Relaxed structures from a DFT study of the reaction O-H* + Si2Cl6 → O-Si(SiCl3)Cl2* + HCl (first ligand exchange; SiCl3 = trichlorosilyl) on hydroxylated monoclinic HfO2(001), with 7.6 bridging OH per nm²

They can include metastable forms and reference structures, such as a clean host or a free molecule. Learned potentials proposed many of the starting structures, and made any amorphous part.

A slab (Cl6H16Hf32O72Si2), relaxed in r2SCAN+rVV10 with the first 36 atoms held:
128
Lattice="10.179 0 0 0 10.3684 0 0 0 30" pbc="T T F"
H 3.292 1.962 6
H 8.381 1.962 6.001
H 3.289 7.146 6
H 8.379 7.145 6
O 3.831 1.323 6.473
O 8.92 1.323 6.473
O 3.829 6.508 6.472
O 8.919 6.507 6.472
H 0.565 0.193 6.641
H 5.654 0.192 6.641
H 0.564 5.377 6.64
H 5.653 5.374 6.643
O 4.339 3.886 6.775
O 9.429 3.885 6.775
O 4.34 9.069 6.774
O 9.429 9.069 6.774
O 1.188 0.791 7.1
O 6.277 0.791 7.099
O 1.187 5.975 7.099
O 6.276 5.973 7.1
Hf 2.993 4.966 7.691
Hf 8.083 4.966 7.691
Hf 2.994 10.15 7.691
Hf 8.083 10.15 7.691
Hf 5.069 2.405 7.925
Hf 10.159 2.406 7.925
Hf 5.069 7.59 7.924
Hf 10.158 7.59 7.924
O 1.733 3.438 8.218
O 6.823 3.437 8.218
O 1.733 8.621 8.218
O 6.823 8.621 8.218
O 3.591 1.225 9.029
O 8.681 1.225 9.029
O 3.591 6.409 9.028
O 8.681 6.409 9.028
O 4.033 3.889 9.318
O 9.126 3.887 9.314
O 4.034 9.069 9.304
O 9.124 9.069 9.306
O 0.817 1.642 9.825
O 5.904 1.649 9.834
O 0.819 6.822 9.833
O 5.898 6.832 9.842
Hf 2.458 2.776 10.203
Hf 7.551 2.777 10.205
Hf 2.467 7.951 10.2
Hf 7.553 7.955 10.197
Hf 4.701 0.214 10.644
Hf 9.782 0.22 10.646
Hf 4.705 5.399 10.668
Hf 9.797 5.399 10.659
O 6.398 4.273 10.941
O 1.289 9.433 10.936
O 6.389 9.445 10.934
O 1.305 4.264 10.959
O 3.132 1.327 11.582
O 8.215 1.328 11.597
O 3.12 6.51 11.634
O 8.223 6.511 11.601
O 3.623 3.846 11.891
O 8.722 3.842 11.882
O 3.618 9.015 11.854
O 8.705 9.024 11.865
O 0.371 0.916 12.495
O 5.443 0.89 12.523
O 0.371 6.094 12.538
O 5.445 6.07 12.55
Hf 2.057 4.948 12.849
Hf 7.163 4.948 12.838
Hf 2.062 10.149 12.779
Hf 7.137 10.127 12.813
Hf 4.318 2.409 13.262
Hf 9.381 2.391 13.27
Hf 4.268 7.567 13.282
Hf 9.341 7.569 13.261
O 0.905 3.465 13.599
O 6.005 3.465 13.578
O 0.82 8.736 13.635
O 5.916 8.687 13.607
O 2.739 1.28 14.139
O 7.808 1.277 14.163
O 7.787 6.471 14.179
O 2.654 6.463 14.283
O 3.148 9.134 14.384
O 8.23 9.127 14.418
O 3.227 3.965 14.482
O 8.296 3.964 14.467
O 10.138 1.653 15.2
O 5.023 1.755 15.235
O 4.937 6.944 15.25
O 10.055 6.958 15.222
Hf 1.7 2.695 15.494
Hf 6.806 2.741 15.521
Hf 6.73 7.939 15.544
Hf 1.595 8.009 15.461
Hf 3.793 0.194 15.732
Hf 8.833 0.18 15.786
Hf 3.762 5.4 15.872
Hf 8.813 5.439 15.884
O 0.425 4.239 16.165
O 5.548 4.368 16.196
O 5.609 9.62 16.314
O 0.484 9.591 16.376
O 2.448 1.239 16.696
O 7.502 1.267 16.713
H 6.138 4.982 16.695
O 7.309 6.427 16.679
H 6.235 10.24 16.748
H 1.132 10.252 16.711
O 2.99 8.918 16.809
O 2.136 6.425 16.856
O 8.045 8.96 16.95
O 2.82 3.834 17.034
O 7.935 3.839 17.003
H 0.729 4.454 17.053
H 3.368 3.216 17.532
H 8.525 8.367 17.537
H 8.389 3.27 17.629
H 2.897 8.884 17.77
Cl 9.864 6.27 18.339
Cl 4.367 6.152 18.44
Si 2.097 6.25 18.49
Cl 0.452 2.939 19.191
Cl 2.024 7.975 19.639
Si 1.827 4.33 19.848
Cl 3.55 3.272 20.164
Cl 1.17 5.007 21.652

A slab (Cl6H16Hf32O72Si2), relaxed in r2SCAN+rVV10 with the first 36 atoms held:
128
Lattice="10.179 0 0 0 10.3684 0 0 0 30" pbc="T T F"
H 3.292 1.962 6
H 8.381 1.962 6.001
H 3.289 7.146 6
H 8.379 7.145 6
O 3.831 1.323 6.473
O 8.92 1.323 6.473
O 3.829 6.508 6.472
O 8.919 6.507 6.472
H 0.565 0.193 6.641
H 5.654 0.192 6.641
H 0.564 5.377 6.64
H 5.653 5.374 6.643
O 4.339 3.886 6.775
O 9.429 3.885 6.775
O 4.34 9.069 6.774
O 9.429 9.069 6.774
O 1.188 0.791 7.1
O 6.277 0.791 7.099
O 1.187 5.975 7.099
O 6.276 5.973 7.1
Hf 2.993 4.966 7.691
Hf 8.083 4.966 7.691
Hf 2.994 10.15 7.691
Hf 8.083 10.15 7.691
Hf 5.069 2.405 7.925
Hf 10.159 2.406 7.925
Hf 5.069 7.59 7.924
Hf 10.158 7.59 7.924
O 1.733 3.438 8.218
O 6.823 3.437 8.218
O 1.733 8.621 8.218
O 6.823 8.621 8.218
O 3.591 1.225 9.029
O 8.681 1.225 9.029
O 3.591 6.409 9.028
O 8.681 6.409 9.028
O 4.034 3.89 9.316
O 9.126 3.887 9.312
O 4.034 9.069 9.305
O 9.124 9.07 9.305
O 0.814 1.647 9.832
O 5.903 1.65 9.836
O 0.817 6.826 9.835
O 5.897 6.834 9.845
Hf 2.46 2.776 10.203
Hf 7.551 2.777 10.204
Hf 2.466 7.953 10.201
Hf 7.554 7.955 10.195
Hf 4.701 0.214 10.646
Hf 9.783 0.219 10.647
Hf 4.702 5.4 10.667
Hf 9.799 5.396 10.657
O 6.396 4.276 10.937
O 1.296 9.444 10.93
O 6.39 9.446 10.931
O 1.31 4.265 10.954
O 3.128 1.326 11.588
O 8.216 1.329 11.595
O 3.12 6.512 11.634
O 8.221 6.509 11.6
O 3.626 3.84 11.884
O 8.719 3.842 11.878
O 3.621 9.016 11.858
O 8.705 9.021 11.859
O 0.362 0.903 12.514
O 5.441 0.885 12.524
O 0.369 6.082 12.534
O 5.439 6.068 12.558
Hf 7.152 4.941 12.834
Hf 2.068 4.95 12.846
Hf 7.139 10.128 12.808
Hf 2.064 10.151 12.783
Hf 9.339 7.558 13.249
Hf 4.308 2.403 13.266
Hf 9.384 2.399 13.269
Hf 4.275 7.577 13.288
O 6.006 3.444 13.569
O 0.908 3.47 13.596
O 0.838 8.698 13.598
O 5.928 8.69 13.611
O 2.727 1.289 14.152
O 7.807 1.272 14.159
O 7.78 6.464 14.175
O 2.672 6.464 14.285
O 8.245 9.123 14.415
O 3.145 9.154 14.393
O 3.232 3.975 14.465
O 8.292 3.958 14.456
O 10.102 1.721 15.223
O 10.07 6.924 15.202
O 5.011 1.737 15.25
O 4.938 6.985 15.264
Hf 1.594 7.995 15.438
Hf 1.694 2.711 15.504
Hf 6.796 2.731 15.52
Hf 6.75 7.944 15.546
Hf 3.749 0.209 15.771
Hf 8.835 0.197 15.774
Hf 3.802 5.39 15.877
Hf 8.813 5.414 15.858
O 5.624 4.423 16.134
O 0.429 4.274 16.259
O 0.514 9.604 16.273
O 5.556 9.572 16.356
O 2.338 1.192 16.689
O 7.503 1.274 16.71
H 1.016 4.87 16.748
H 6.197 5.034 16.654
O 7.365 6.447 16.688
H 1.136 10.263 16.676
H 6.176 10.162 16.831
O 2.948 3.768 16.907
O 2.123 6.399 16.857
O 2.958 8.889 16.901
O 7.958 3.836 17.003
O 8.036 8.998 16.951
H 3.707 8.348 17.195
H 8.535 8.417 17.537
H 8.455 3.231 17.558
H 2.931 3.575 17.85
Cl 4.438 6.271 18.334
Cl 9.95 6.692 18.388
Si 2.015 6.539 18.507
Cl 0.854 9.9 19.505
Cl 1.923 4.801 19.637
Si 2.248 8.455 19.879
Cl 4.084 9.345 19.875
Cl 1.909 7.757 21.765

A slab (Cl6H16Hf32O72Si2), relaxed in r2SCAN+rVV10 with the first 36 atoms held:
128
Lattice="10.179 0 0 0 10.3684 0 0 0 30" pbc="T T F"
H 3.292 1.962 6
H 8.381 1.962 6.001
H 3.289 7.146 6
H 8.379 7.145 6
O 3.831 1.323 6.473
O 8.92 1.324 6.473
O 3.829 6.508 6.472
O 8.919 6.507 6.472
H 0.565 0.193 6.641
H 5.654 0.192 6.641
H 0.564 5.377 6.64
H 5.653 5.374 6.643
O 4.339 3.886 6.775
O 9.429 3.885 6.775
O 4.34 9.07 6.774
O 9.429 9.07 6.774
O 1.188 0.791 7.1
O 6.277 0.791 7.099
O 1.187 5.975 7.099
O 6.276 5.973 7.1
Hf 2.993 4.966 7.691
Hf 8.083 4.966 7.691
Hf 2.994 10.15 7.691
Hf 8.083 10.15 7.691
Hf 5.069 2.406 7.925
Hf 10.158 2.406 7.924
Hf 5.069 7.59 7.924
Hf 10.158 7.59 7.924
O 1.733 3.438 8.218
O 6.823 3.437 8.218
O 1.733 8.621 8.218
O 6.823 8.621 8.218
O 3.591 1.225 9.029
O 8.681 1.225 9.029
O 3.592 6.409 9.028
O 8.681 6.409 9.028
O 4.034 3.887 9.312
O 9.123 3.887 9.312
O 4.035 9.071 9.312
O 9.123 9.071 9.313
O 0.814 1.644 9.836
O 5.905 1.642 9.834
O 0.815 6.827 9.834
O 5.904 6.828 9.835
Hf 2.463 2.771 10.202
Hf 7.552 2.771 10.203
Hf 2.463 7.955 10.202
Hf 7.552 7.956 10.203
Hf 4.701 0.217 10.656
Hf 9.789 0.218 10.655
Hf 4.699 5.402 10.655
Hf 9.789 5.402 10.655
O 1.296 4.256 10.948
O 6.386 4.258 10.948
O 1.299 9.444 10.944
O 6.388 9.442 10.95
O 3.131 1.326 11.598
O 8.22 1.327 11.597
O 3.13 6.511 11.596
O 8.219 6.511 11.598
O 3.621 3.839 11.877
O 8.712 3.838 11.877
O 3.625 9.022 11.877
O 8.712 9.023 11.881
O 0.362 0.903 12.535
O 5.454 0.904 12.534
O 0.361 6.086 12.532
O 5.453 6.09 12.533
Hf 2.055 4.948 12.819
Hf 7.144 4.949 12.82
Hf 2.053 10.129 12.82
Hf 7.149 10.134 12.824
Hf 4.282 2.395 13.271
Hf 9.378 2.401 13.272
Hf 4.292 7.586 13.273
Hf 9.375 7.581 13.274
O 0.859 3.512 13.631
O 5.944 3.51 13.624
O 0.865 8.68 13.614
O 5.956 8.693 13.631
O 2.703 1.278 14.17
O 7.807 1.285 14.169
O 2.719 6.462 14.168
O 7.798 6.467 14.175
O 3.171 3.945 14.441
O 8.258 3.949 14.437
O 3.174 9.128 14.438
O 8.269 9.137 14.451
O 4.989 1.759 15.261
O 10.084 1.768 15.279
O 5.004 6.945 15.277
O 10.094 6.928 15.265
Hf 1.679 2.763 15.546
Hf 6.757 2.76 15.535
Hf 1.682 7.934 15.532
Hf 6.768 7.953 15.551
Hf 3.743 0.213 15.79
Hf 8.834 0.227 15.805
Hf 3.749 5.398 15.791
Hf 8.834 5.395 15.793
O 5.57 4.398 16.341
O 0.489 9.563 16.294
O 5.569 9.589 16.341
O 0.478 4.395 16.352
O 2.41 1.304 16.721
O 7.42 1.265 16.695
O 2.398 6.472 16.717
O 7.495 6.482 16.723
H 6.195 10.236 16.739
H 1.101 5.007 16.795
H 6.192 5 16.798
H 1.09 10.143 16.8
O 8.005 3.832 16.989
O 2.92 3.853 17.001
O 2.911 9.031 16.997
O 8.022 9.038 17.012
H 8.575 8.368 17.423
H 3.458 3.199 17.454
H 8.534 3.204 17.487
H 3.442 8.388 17.472
Cl 9.962 1.264 18.721
Cl 9.73 8.5 19.819
Cl 7.026 0.117 19.915
Si 9.039 0.029 20.083
Si 9.681 0.796 22.184
Cl 1.523 0.68 22.354
Cl 9.086 2.731 22.376
Cl 8.802 10.027 23.622

A slab (Cl5H15Hf32O72Si2), relaxed in r2SCAN+rVV10 with the first 36 atoms held:
126
Lattice="10.179 0 0 0 10.3684 0 0 0 30" pbc="T T F"
H 3.292 1.962 6
H 8.381 1.962 6.001
H 3.289 7.146 6
H 8.379 7.145 6
O 3.831 1.323 6.473
O 8.92 1.323 6.473
O 3.829 6.508 6.472
O 8.919 6.507 6.472
H 0.565 0.193 6.641
H 5.654 0.192 6.641
H 0.564 5.377 6.64
H 5.653 5.374 6.643
O 4.339 3.886 6.775
O 9.429 3.885 6.775
O 4.34 9.069 6.774
O 9.429 9.069 6.774
O 1.188 0.791 7.1
O 6.277 0.791 7.099
O 1.187 5.975 7.099
O 6.276 5.973 7.1
Hf 2.993 4.966 7.691
Hf 8.083 4.966 7.691
Hf 2.994 10.15 7.691
Hf 8.083 10.15 7.691
Hf 5.069 2.405 7.925
Hf 10.159 2.406 7.925
Hf 5.069 7.59 7.924
Hf 10.158 7.59 7.924
O 1.733 3.438 8.218
O 6.823 3.437 8.218
O 1.733 8.621 8.218
O 6.823 8.621 8.218
O 3.591 1.225 9.029
O 8.681 1.225 9.029
O 3.591 6.409 9.028
O 8.681 6.409 9.028
O 4.036 3.886 9.314
O 9.12 3.886 9.324
O 4.035 9.07 9.307
O 9.123 9.07 9.307
O 0.816 1.647 9.83
O 5.907 1.641 9.83
O 0.812 6.828 9.84
O 5.909 6.821 9.829
Hf 2.459 2.777 10.203
Hf 7.549 2.772 10.209
Hf 2.464 7.956 10.198
Hf 7.552 7.955 10.198
Hf 9.789 0.22 10.647
Hf 4.695 0.218 10.65
Hf 4.708 5.4 10.655
Hf 9.795 5.4 10.666
O 1.304 4.265 10.95
O 1.296 9.445 10.935
O 6.378 9.435 10.946
O 6.393 4.256 10.964
O 3.129 1.334 11.595
O 8.219 1.33 11.595
O 3.138 6.51 11.594
O 8.216 6.515 11.61
O 3.631 3.844 11.885
O 8.711 3.848 11.916
O 3.616 9.026 11.864
O 8.706 9.03 11.86
O 0.363 0.906 12.517
O 5.453 0.912 12.518
O 0.36 6.08 12.544
O 5.469 6.091 12.526
Hf 2.068 4.947 12.843
Hf 7.148 4.947 12.848
Hf 2.052 10.13 12.81
Hf 7.143 10.143 12.807
Hf 4.282 2.4 13.266
Hf 9.397 2.392 13.287
Hf 4.262 7.564 13.257
Hf 9.365 7.589 13.251
O 0.892 3.485 13.61
O 5.98 3.483 13.629
O 0.843 8.695 13.605
O 5.93 8.707 13.636
O 2.726 1.277 14.162
O 7.801 1.277 14.167
O 2.704 6.471 14.163
O 7.797 6.468 14.208
O 3.156 9.13 14.417
O 8.246 9.129 14.411
O 8.298 3.948 14.54
O 3.206 3.954 14.468
O 5.02 1.694 15.238
O 10.121 1.712 15.225
O 4.969 6.937 15.204
O 10.044 6.957 15.233
Hf 1.72 2.719 15.533
Hf 6.722 2.723 15.529
Hf 1.662 7.937 15.532
Hf 6.706 7.938 15.48
Hf 3.743 0.172 15.793
Hf 8.861 0.192 15.77
Hf 8.911 5.428 15.814
Hf 3.742 5.412 15.895
O 0.459 4.318 16.256
O 5.63 4.371 16.329
O 0.496 9.59 16.325
O 5.57 9.564 16.349
O 2.202 6.396 16.643
O 2.377 1.222 16.706
O 7.579 1.332 16.726
H 1.067 4.926 16.737
O 7.247 6.266 16.713
H 1.126 10.218 16.743
H 6.197 10.17 16.785
O 8.039 8.887 16.855
O 2.906 3.789 16.985
O 2.952 8.946 16.95
O 7.89 3.942 17.159
H 3.463 8.348 17.507
H 3.373 3.3 17.671
Si 6.467 4.995 17.698
H 8.221 3.259 17.758
H 7.999 8.731 17.807
Cl 4.696 6.298 18.241
Cl 9.724 6.203 18.507
Cl 5.722 3.327 18.971
Si 7.803 5.956 19.432
Cl 7.31 7.908 19.935
Cl 8.212 4.984 21.178

A slab (Cl5H15Hf32O72Si2), relaxed in r2SCAN+rVV10 with the first 36 atoms held:
126
Lattice="10.179 0 0 0 10.3684 0 0 0 30" pbc="T T F"
H 3.292 1.962 6
H 8.381 1.962 6.001
H 3.289 7.146 6
H 8.379 7.145 6
O 3.831 1.323 6.473
O 8.92 1.323 6.473
O 3.829 6.508 6.472
O 8.919 6.507 6.472
H 0.565 0.193 6.641
H 5.654 0.192 6.641
H 0.564 5.377 6.64
H 5.653 5.374 6.643
O 4.339 3.886 6.775
O 9.429 3.885 6.775
O 4.34 9.069 6.774
O 9.429 9.069 6.774
O 1.188 0.791 7.1
O 6.277 0.791 7.099
O 1.187 5.975 7.099
O 6.276 5.973 7.1
Hf 2.993 4.966 7.691
Hf 8.083 4.966 7.691
Hf 2.994 10.15 7.691
Hf 8.083 10.15 7.691
Hf 5.069 2.405 7.925
Hf 10.159 2.406 7.925
Hf 5.069 7.59 7.924
Hf 10.158 7.59 7.924
O 1.733 3.438 8.218
O 6.823 3.437 8.218
O 1.733 8.621 8.218
O 6.823 8.621 8.218
O 3.591 1.225 9.029
O 8.681 1.225 9.029
O 3.591 6.409 9.028
O 8.681 6.409 9.028
O 4.033 3.886 9.321
O 9.122 3.885 9.316
O 4.034 9.071 9.308
O 9.124 9.07 9.31
O 0.819 1.638 9.828
O 5.906 1.645 9.829
O 0.82 6.818 9.823
O 5.904 6.826 9.839
Hf 2.462 2.769 10.206
Hf 7.547 2.777 10.208
Hf 2.461 7.954 10.197
Hf 7.552 7.958 10.202
Hf 4.702 0.219 10.649
Hf 9.786 0.22 10.653
Hf 4.707 5.399 10.666
Hf 9.79 5.402 10.652
O 1.287 9.433 10.949
O 6.385 9.443 10.944
O 1.295 4.249 10.958
O 6.39 4.257 10.964
O 3.132 1.327 11.595
O 8.219 1.334 11.597
O 3.133 6.516 11.597
O 8.222 6.51 11.597
O 3.618 3.843 11.905
O 8.715 3.849 11.893
O 3.618 9.033 11.864
O 8.706 9.027 11.872
O 0.366 0.92 12.518
O 5.461 0.91 12.519
O 0.38 6.101 12.509
O 5.45 6.084 12.546
Hf 2.048 4.944 12.825
Hf 2.049 10.141 12.812
Hf 7.15 10.135 12.822
Hf 7.159 4.954 12.857
Hf 4.286 7.6 13.248
Hf 4.303 2.384 13.283
Hf 9.368 2.403 13.275
Hf 9.351 7.559 13.263
O 0.87 3.509 13.646
O 5.96 3.512 13.641
O 0.84 8.702 13.64
O 5.943 8.699 13.616
O 2.715 1.271 14.163
O 7.808 1.289 14.169
O 2.721 6.466 14.171
O 7.795 6.481 14.172
O 3.154 9.129 14.419
O 8.258 9.14 14.435
O 3.193 3.927 14.501
O 8.293 3.964 14.488
O 5.008 1.726 15.242
O 10.106 1.697 15.228
O 10.086 6.892 15.192
O 4.964 6.956 15.247
Hf 1.631 2.717 15.543
Hf 1.623 7.933 15.478
Hf 6.765 7.932 15.541
Hf 6.786 2.743 15.55
Hf 3.82 5.394 15.729
Hf 3.761 0.19 15.787
Hf 8.828 0.19 15.814
Hf 8.869 5.391 15.939
O 5.541 4.372 16.323
O 0.48 9.545 16.328
O 5.577 9.583 16.329
O 0.576 4.317 16.437
O 7.424 1.224 16.696
O 2.461 1.32 16.721
H 6.177 5.02 16.724
O 2.205 6.243 16.657
O 7.323 6.386 16.657
H 6.205 10.221 16.738
H 1.084 10.114 16.839
O 2.94 8.868 16.879
O 7.988 3.781 17.003
O 8.037 8.953 16.963
O 2.889 3.959 17.136
H 8.537 8.373 17.547
H 8.417 3.201 17.646
Si 1.514 5.048 17.739
H 3.353 3.423 17.798
H 3.065 8.54 17.776
Cl 9.896 6.335 18.248
Cl 9.904 1.858 18.752
Cl 2.809 5.955 19.331
Si 0.986 3.434 19.425
Cl 2.717 2.434 19.982
Cl 0.078 4.104 21.12

A slab (Cl5H15Hf32O72Si2), relaxed in r2SCAN+rVV10 with the first 36 atoms held:
126
Lattice="10.179 0 0 0 10.3684 0 0 0 30" pbc="T T F"
H 3.292 1.962 6
H 8.381 1.962 6.001
H 3.289 7.146 6
H 8.379 7.145 6
O 3.831 1.323 6.473
O 8.92 1.324 6.473
O 3.829 6.508 6.472
O 8.919 6.507 6.472
H 0.565 0.193 6.641
H 5.654 0.192 6.641
H 0.564 5.377 6.64
H 5.653 5.374 6.643
O 4.339 3.886 6.775
O 9.429 3.885 6.775
O 4.34 9.07 6.774
O 9.429 9.07 6.774
O 1.188 0.791 7.1
O 6.277 0.791 7.099
O 1.187 5.975 7.099
O 6.276 5.973 7.1
Hf 2.993 4.966 7.691
Hf 8.083 4.966 7.691
Hf 2.994 10.15 7.691
Hf 8.083 10.15 7.691
Hf 5.069 2.406 7.925
Hf 10.158 2.406 7.924
Hf 5.069 7.59 7.924
Hf 10.158 7.59 7.924
O 1.733 3.438 8.218
O 6.823 3.437 8.218
O 1.733 8.621 8.218
O 6.823 8.621 8.218
O 3.591 1.225 9.029
O 8.681 1.225 9.029
O 3.592 6.409 9.028
O 8.681 6.409 9.028
O 4.036 3.886 9.314
O 9.121 3.886 9.324
O 4.035 9.07 9.307
O 9.123 9.071 9.306
O 0.816 1.648 9.83
O 5.907 1.642 9.83
O 0.811 6.829 9.84
O 5.909 6.821 9.829
Hf 2.459 2.777 10.203
Hf 7.549 2.772 10.21
Hf 2.464 7.956 10.198
Hf 7.553 7.955 10.198
Hf 9.789 0.22 10.647
Hf 4.695 0.218 10.651
Hf 4.708 5.399 10.655
Hf 9.795 5.4 10.666
O 1.305 4.265 10.949
O 1.297 9.445 10.934
O 6.378 9.435 10.945
O 6.393 4.256 10.964
O 3.129 1.333 11.595
O 8.219 1.33 11.595
O 3.138 6.51 11.594
O 8.217 6.515 11.61
O 3.631 3.844 11.884
O 8.711 3.848 11.916
O 3.616 9.026 11.864
O 8.706 9.03 11.859
O 0.362 0.904 12.518
O 5.453 0.912 12.518
O 0.36 6.079 12.544
O 5.468 6.09 12.526
Hf 2.068 4.947 12.843
Hf 7.148 4.946 12.848
Hf 2.052 10.13 12.81
Hf 7.144 10.143 12.807
Hf 4.281 2.4 13.266
Hf 9.397 2.393 13.288
Hf 4.262 7.564 13.257
Hf 9.365 7.589 13.251
O 0.894 3.483 13.608
O 5.98 3.483 13.629
O 0.844 8.694 13.604
O 5.93 8.707 13.636
O 2.726 1.277 14.162
O 7.801 1.277 14.166
O 2.704 6.471 14.163
O 7.797 6.468 14.208
O 3.157 9.13 14.416
O 8.246 9.13 14.41
O 8.298 3.947 14.539
O 3.206 3.954 14.468
O 5.019 1.694 15.238
O 10.12 1.714 15.227
O 4.969 6.937 15.205
O 10.043 6.958 15.233
Hf 1.719 2.72 15.533
Hf 6.723 2.722 15.529
Hf 1.662 7.936 15.53
Hf 6.706 7.938 15.48
Hf 3.743 0.171 15.794
Hf 8.861 0.192 15.77
Hf 8.911 5.428 15.814
Hf 3.743 5.411 15.895
O 0.463 4.323 16.251
O 5.632 4.372 16.327
O 0.497 9.59 16.323
O 5.57 9.564 16.349
O 2.199 6.392 16.642
O 2.376 1.22 16.706
O 7.577 1.329 16.725
H 1.073 4.942 16.719
O 7.247 6.266 16.713
H 1.128 10.221 16.738
H 6.198 10.172 16.783
O 2.953 8.943 16.948
O 8.04 8.886 16.854
O 2.908 3.788 16.983
O 7.891 3.941 17.157
H 3.461 8.348 17.51
H 3.368 3.304 17.678
Si 6.468 4.995 17.698
H 8.223 3.261 17.76
H 7.999 8.731 17.807
Cl 4.695 6.296 18.24
Cl 9.725 6.191 18.511
Cl 5.722 3.326 18.969
Si 7.801 5.954 19.432
Cl 7.313 7.909 19.93
Cl 8.201 4.984 21.182

A slab (Cl5H15Hf32O72Si2), relaxed in r2SCAN+rVV10 with the first 36 atoms held:
126
Lattice="10.179 0 0 0 10.3684 0 0 0 30" pbc="T T F"
H 3.292 1.962 6
H 8.381 1.962 6.001
H 3.289 7.146 6
H 8.379 7.145 6
O 3.831 1.323 6.473
O 8.92 1.324 6.473
O 3.829 6.508 6.472
O 8.919 6.507 6.472
H 0.565 0.193 6.641
H 5.654 0.192 6.641
H 0.564 5.377 6.64
H 5.653 5.374 6.643
O 4.339 3.886 6.775
O 9.429 3.885 6.775
O 4.34 9.07 6.774
O 9.429 9.07 6.774
O 1.188 0.791 7.1
O 6.277 0.791 7.099
O 1.187 5.975 7.099
O 6.276 5.973 7.1
Hf 2.993 4.966 7.691
Hf 8.083 4.966 7.691
Hf 2.994 10.15 7.691
Hf 8.083 10.15 7.691
Hf 5.069 2.406 7.925
Hf 10.158 2.406 7.924
Hf 5.069 7.59 7.924
Hf 10.158 7.59 7.924
O 1.733 3.438 8.218
O 6.823 3.437 8.218
O 1.733 8.621 8.218
O 6.823 8.621 8.218
O 3.591 1.225 9.029
O 8.681 1.225 9.029
O 3.592 6.409 9.028
O 8.681 6.409 9.028
O 4.036 3.889 9.308
O 9.123 3.887 9.312
O 4.028 9.065 9.319
O 9.127 9.069 9.31
O 0.82 1.64 9.826
O 5.906 1.642 9.829
O 0.817 6.826 9.831
O 5.905 6.828 9.834
Hf 2.464 2.777 10.198
Hf 7.551 2.774 10.201
Hf 2.456 7.957 10.212
Hf 7.554 7.955 10.197
Hf 4.704 0.212 10.644
Hf 9.801 0.216 10.654
Hf 4.698 5.405 10.663
Hf 9.784 5.404 10.653
O 1.291 4.263 10.944
O 6.383 4.265 10.94
O 6.392 9.437 10.936
O 1.305 9.436 10.965
O 3.136 1.322 11.584
O 8.225 1.324 11.596
O 3.117 6.52 11.633
O 8.221 6.52 11.599
O 3.613 3.844 11.855
O 8.701 3.849 11.876
O 3.623 9.028 11.911
O 8.721 9.024 11.875
O 0.384 0.913 12.509
O 5.465 0.896 12.5
O 0.372 6.111 12.521
O 5.438 6.089 12.544
Hf 7.145 4.948 12.827
Hf 2.047 4.956 12.811
Hf 7.134 10.11 12.818
Hf 2.091 10.168 12.838
Hf 4.323 2.395 13.238
Hf 9.347 2.374 13.256
Hf 4.266 7.577 13.314
Hf 9.367 7.58 13.266
O 0.841 3.517 13.592
O 5.97 3.516 13.607
O 5.938 8.656 13.61
O 0.868 8.72 13.657
O 2.75 1.319 14.148
O 7.76 1.259 14.16
O 7.831 6.447 14.169
O 2.655 6.47 14.278
O 3.195 3.971 14.389
O 8.248 9.099 14.42
O 8.27 3.932 14.47
O 3.182 9.171 14.528
O 10.075 1.686 15.148
O 5.013 1.774 15.174
O 4.967 6.88 15.269
O 10.125 6.931 15.262
Hf 1.64 2.703 15.445
Hf 6.754 7.915 15.529
Hf 1.637 8.044 15.488
Hf 6.778 2.745 15.572
Hf 8.817 0.189 15.778
Hf 3.759 5.302 15.78
Hf 8.84 5.394 15.826
Hf 3.8 0.329 15.945
O 5.6 9.52 16.241
O 0.437 4.26 16.296
O 5.555 4.411 16.294
O 0.466 9.585 16.332
O 2.122 1.172 16.603
H 1.103 10.331 16.59
O 7.607 1.357 16.725
H 6.182 5.06 16.696
O 7.42 6.43 16.691
O 2.916 3.735 16.915
O 2.341 6.396 16.916
O 7.968 3.891 17.039
O 7.997 8.991 16.971
H 6.051 9.933 16.997
H 0.903 4.51 17.102
O 2.933 9.011 17.079
H 3.417 3.114 17.479
H 8.453 3.208 17.51
H 8.504 8.405 17.539
Cl 4.651 1.311 18.138
Si 1.989 6.626 18.508
Cl 10.085 6.495 18.632
Si 2.906 8.735 18.672
Cl 4.769 8.438 19.45
Cl 2.736 5.174 19.712
Cl 1.83 10.061 19.766
